Relaxed surfaces of Ta2MgC3 (C2/m)

Miller indices refer to the conventional cell with roughly a = 5.5 Å, b = 9.5 Å, c = 5.5 Å, beta = 109.4°. A slab's termination, or an adsorbate's site, needn't be the most stable one. Unless it was free, the lattice is the bulk crystal's, which may come from another functional.

A (10-1) slab (30 C, 10 Mg and 20 Ta atoms), relaxed in r2SCAN:
60
Lattice="6.3473 0 0 0 9.4865 0 0 0 23.9819" pbc="T T F"
C 4.828 1.521 7.403
C 4.828 7.965 7.403
C 1.574 1.516 7.541
Mg 3.189 3.175 7.453
C 1.455 4.743 7.52
C 4.861 4.743 7.55
Mg 3.189 6.312 7.453
C 1.574 7.971 7.541
Ta 6.309 3.157 7.62
Ta 6.309 6.329 7.62
Ta 3.184 0 7.679
Ta 6.32 0 7.669
C 3.102 0 9.714
C 0.031 3.186 9.665
Ta 1.618 4.743 9.714
C 0.031 6.3 9.665
C 0.063 0 9.757
Ta 1.587 1.636 9.78
Mg 4.759 1.585 9.767
C 3.134 3.221 9.813
Ta 4.709 4.743 9.776
C 3.134 6.265 9.813
Ta 1.587 7.85 9.78
Mg 4.759 7.902 9.767
C 1.609 1.528 11.918
C 1.609 7.959 11.918
Ta 3.161 0 11.991
Ta 6.334 0 11.991
Ta 3.161 3.148 11.991
Mg 6.334 3.185 11.991
C 1.636 4.743 12.029
C 4.685 4.743 11.953
Ta 3.161 6.339 11.991
Mg 6.334 6.302 11.991
C 4.712 1.528 12.064
C 4.712 7.959 12.064
C 6.258 0 14.225
Mg 1.562 1.585 14.215
Ta 4.735 1.636 14.202
C 3.187 3.221 14.169
Ta 1.612 4.743 14.205
C 3.187 6.265 14.169
Mg 1.562 7.902 14.215
Ta 4.735 7.85 14.202
C 3.219 0 14.268
C 6.291 3.186 14.317
Ta 4.704 4.743 14.268
C 6.291 6.3 14.317
Ta 0.001 0 16.313
Ta 3.137 0 16.303
C 4.748 1.516 16.441
Ta 0.012 3.157 16.361
C 1.461 4.743 16.432
Ta 0.012 6.329 16.361
C 4.748 7.971 16.441
Mg 3.133 3.175 16.529
C 4.866 4.743 16.462
Mg 3.133 6.312 16.529
C 1.493 1.521 16.579
C 1.493 7.965 16.579

A (131) slab (30 C, 10 Mg and 20 Ta atoms), relaxed in r2SCAN:
60
Lattice="7.0884 0 0 -2.8517 8.4987 0 0 0 23.9786" pbc="T T F"
C 2.88 5.709 7.415
C 4.249 8.415 7.401
C 4.182 1.376 7.519
Mg 6.363 2.114 7.462
C 5.535 4.312 7.522
Mg 0.707 4.958 7.48
Ta 2.1 0.701 7.637
C 1.498 2.785 7.556
Ta 3.52 3.567 7.615
Ta 4.917 6.378 7.644
C -0.024 7.145 7.551
Ta 2.144 7.782 7.664
C 2.157 0.728 9.676
Ta 1.343 2.863 9.741
C 3.542 3.49 9.655
Ta 5.655 4.232 9.734
C -2.081 6.344 9.738
C 2.046 7.831 9.706
Mg 0.003 0.012 9.774
Ta 4.252 1.439 9.815
C -0.731 2.188 9.818
C 0.638 4.919 9.808
Mg 2.803 5.654 9.757
Ta -0.026 7.051 9.774
C -1.412 4.294 11.936
C -0.031 7.034 11.924
Mg 2.09 0.702 11.978
C 4.281 1.386 11.982
Ta 6.348 2.13 11.989
C 1.326 2.874 11.996
Mg 3.517 3.558 12
Ta 0.68 4.974 11.993
Ta 4.922 6.379 11.989
Ta 2.076 7.785 11.985
C 4.168 8.465 12.042
C 2.787 5.725 12.055
Ta 7.041 0.028 14.245
Ta 4.265 1.397 14.238
C 6.339 2.072 14.161
Ta 1.356 2.821 14.163
Mg 5.605 4.248 14.205
Ta 2.782 5.708 14.205
C 4.837 6.415 14.241
Mg -0.047 7.104 14.222
C 2.118 7.84 14.171
C 2.066 0.77 14.324
C 3.45 3.532 14.303
C 0.71 4.928 14.273
Ta 3.507 3.559 16.342
Ta 0.612 4.977 16.315
Ta 4.927 6.381 16.335
Ta 2.088 0.693 16.364
C 4.109 1.475 16.423
C 2.78 5.614 16.428
Mg 6.333 2.146 16.516
C 1.426 2.884 16.46
Mg 2.049 7.801 16.499
C -2.779 8.447 16.456
C 5.595 4.343 16.578
C -0.124 7.05 16.564
